Relaxed crystal structures

BaAg2SiS4 (I222), relaxed in r2SCAN:
{"group": "I222", "cell": {"a": 6.684, "b": 6.929, "c": 8.01}, "sites": [["Ag", "4i", 0, 0, 0.301], ["Ba", "2b", 0.5, 0, 0], ["Si", "2d", 0, 0.5, 0], ["S", "8k", 0.183, 0.3182, 0.1509]]}

CuS (P63/mmc), relaxed in r2SCAN:
{"group": "P6_3/mmc", "cell": {"a": 3.769, "c": 16.339}, "sites": [["Cu", "2d", "2/3", "1/3", 0.25], ["Cu", "4f", "1/3", "2/3", 0.1067], ["S", "2c", "1/3", "2/3", 0.25], ["S", "4e", 0, 0, 0.0643]]}

Cu2MgSiS4 (Pmn21), relaxed in HSEsol:
{"group": "Pmn2_1", "cell": {"a": 7.519, "b": 6.381, "c": 6.139}, "sites": [["Cu", "4b", 0.2477, 0.1773, 0], ["Mg", "2a", 0, 0.3443, 0.4893], ["Si", "2a", 0, 0.6782, 0.9922], ["S", "2a", 0, 0.3601, 0.8887], ["S", "2a", 0, 0.6952, 0.3385], ["S", "4b", 0.2279, 0.8374, 0.8704]]}

Li2BaSiS4 (I-42m), relaxed in r2SCAN:
{"group": "I-42m", "cell": {"a": 6.6, "c": 8.088}, "sites": [["Li", "4d", 0, 0.5, 0.25], ["Ba", "2a", 0, 0, 0], ["Si", "2b", 0, 0, 0.5], ["S", "8i", 0.1862, 0.1862, 0.3474]]}
